Relaxed structures: Pnma Sb2Se3(100) on Fm-3m GeTe(100)

3 cells of Sb2Se3(100) on 8 of GeTe(100), with [010] along [001]; the film is strained by +2.2% and −0.7% in the plane and −0.4% along its normal. The learned potential PET-MAD placed the film on the substrate, for up to three pairs of terminations. DFT then relaxed up to 6 Å on each side of the interface, with the rest of the substrate held and the rest of the film rigid, and the same atoms of each slab alone.

The strained slab of Pnma Sb2Se3(100) alone (48 Sb and 72 Se atoms), relaxed in r2SCAN+rVV10:
120
Lattice="8.4071 8.4071 0 -8.4071 8.4071 0 0 0 38.4" pbc="T T F"
Se -6.117 8.983 7.709
Se -3.314 11.785 7.71
Se -0.512 14.588 7.709
Sb -0.338 0.4 8.539
Sb 2.465 3.2 8.538
Se -5.347 5.411 8.47
Sb 5.268 6.003 8.537
Se -2.544 8.212 8.472
Se 0.259 11.015 8.471
Se -0.399 3.264 9.618
Se 2.401 6.068 9.619
Se 5.206 8.87 9.618
Sb -4.812 7.677 9.724
Sb -2.01 10.48 9.724
Sb 0.793 13.282 9.724
Sb -3.421 3.485 10.621
Sb -0.617 6.286 10.621
Sb 2.185 9.088 10.621
Se -8.084 8.148 10.925
Se -5.282 10.95 10.925
Se -2.481 13.752 10.925
Se -3.064 5.93 11.689
Se -0.261 8.731 11.688
Se 2.541 11.535 11.688
Sb 0.361 2.495 11.965
Sb 3.162 5.298 11.965
Sb 5.966 8.1 11.965
Se -2.355 2.418 12.771
Se 0.446 5.22 12.772
Se 3.25 8.023 12.772
Se -5.104 7.982 13.673
Se -2.302 10.784 13.673
Se 0.5 13.587 13.673
Sb -5.215 5.303 14.468
Sb -2.412 8.105 14.468
Sb 0.39 10.908 14.468
Se -0.233 0.313 14.66
Se 2.569 3.115 14.66
Se 5.371 5.918 14.66
Se -2.439 5.316 15.534
Se 0.364 8.118 15.534
Se 3.166 10.921 15.534
Sb -6.247 9.122 15.792
Sb -3.445 11.925 15.792
Sb -0.643 14.727 15.792
Sb -2.147 2.23 16.581
Sb 0.656 5.033 16.581
Sb 3.458 7.835 16.581
Se -5.972 6.052 16.835
Se -3.17 8.854 16.835
Se -0.368 11.657 16.835
Se 0.233 2.653 17.729
Se 3.035 5.455 17.729
Se 5.838 8.258 17.729
Sb -3.192 6.051 17.911
Sb -0.39 8.853 17.911
Sb 2.413 11.656 17.911
Se -3.299 3.377 18.703
Se -0.497 6.179 18.703
Se 2.306 8.982 18.703
Se -6.105 8.991 19.644
Se -3.303 11.794 19.644
Se -0.5 14.596 19.644
Sb -0.392 0.45 20.448
Sb 2.41 3.252 20.448
Sb 5.212 6.055 20.448
Se -5.371 5.447 20.632
Se -2.568 8.249 20.632
Se 0.234 11.051 20.632
Se -0.368 3.245 21.517
Se 2.434 6.047 21.517
Se 5.237 8.849 21.517
Sb -4.961 7.844 21.764
Sb -2.159 10.647 21.764
Sb 0.643 13.449 21.764
Sb -3.452 3.524 22.561
Sb -0.649 6.327 22.561
Sb 2.153 9.129 22.561
Se -8.046 8.118 22.821
Se -5.244 10.92 22.821
Se -2.441 13.722 22.821
Se -3.034 5.91 23.698
Se -0.232 8.713 23.698
Se 2.571 11.515 23.698
Sb 0.377 2.501 23.891
Sb 3.179 5.303 23.891
Sb 5.982 8.106 23.891
Se -2.309 2.382 24.687
Se 0.494 5.184 24.687
Se 3.296 7.987 24.687
Se -5.104 7.982 25.622
Se -2.302 10.784 25.622
Se 0.5 13.587 25.622
Sb -5.212 5.269 26.451
Sb -2.41 8.071 26.451
Sb 0.393 10.874 26.451
Se -0.236 0.314 26.679
Se 2.566 3.117 26.679
Se 5.368 5.919 26.679
Se -2.444 5.324 27.497
Se 0.358 8.127 27.497
Se 3.161 10.929 27.497
Sb -6.2 9.072 27.757
Sb -3.397 11.874 27.757
Sb -0.595 14.676 27.757
Sb -1.991 2.068 28.712
Sb 0.812 4.871 28.712
Sb 3.614 7.673 28.712
Se -5.992 6.072 28.778
Se -3.189 8.874 28.778
Se -0.387 11.677 28.778
Se 0.296 2.583 29.947
Se 3.098 5.386 29.947
Sb -3.128 6 29.875
Se 5.901 8.188 29.947
Sb -0.325 8.802 29.875
Sb 2.477 11.605 29.875
Se -3.295 3.373 30.727
Se -0.492 6.176 30.727
Se 2.31 8.978 30.727
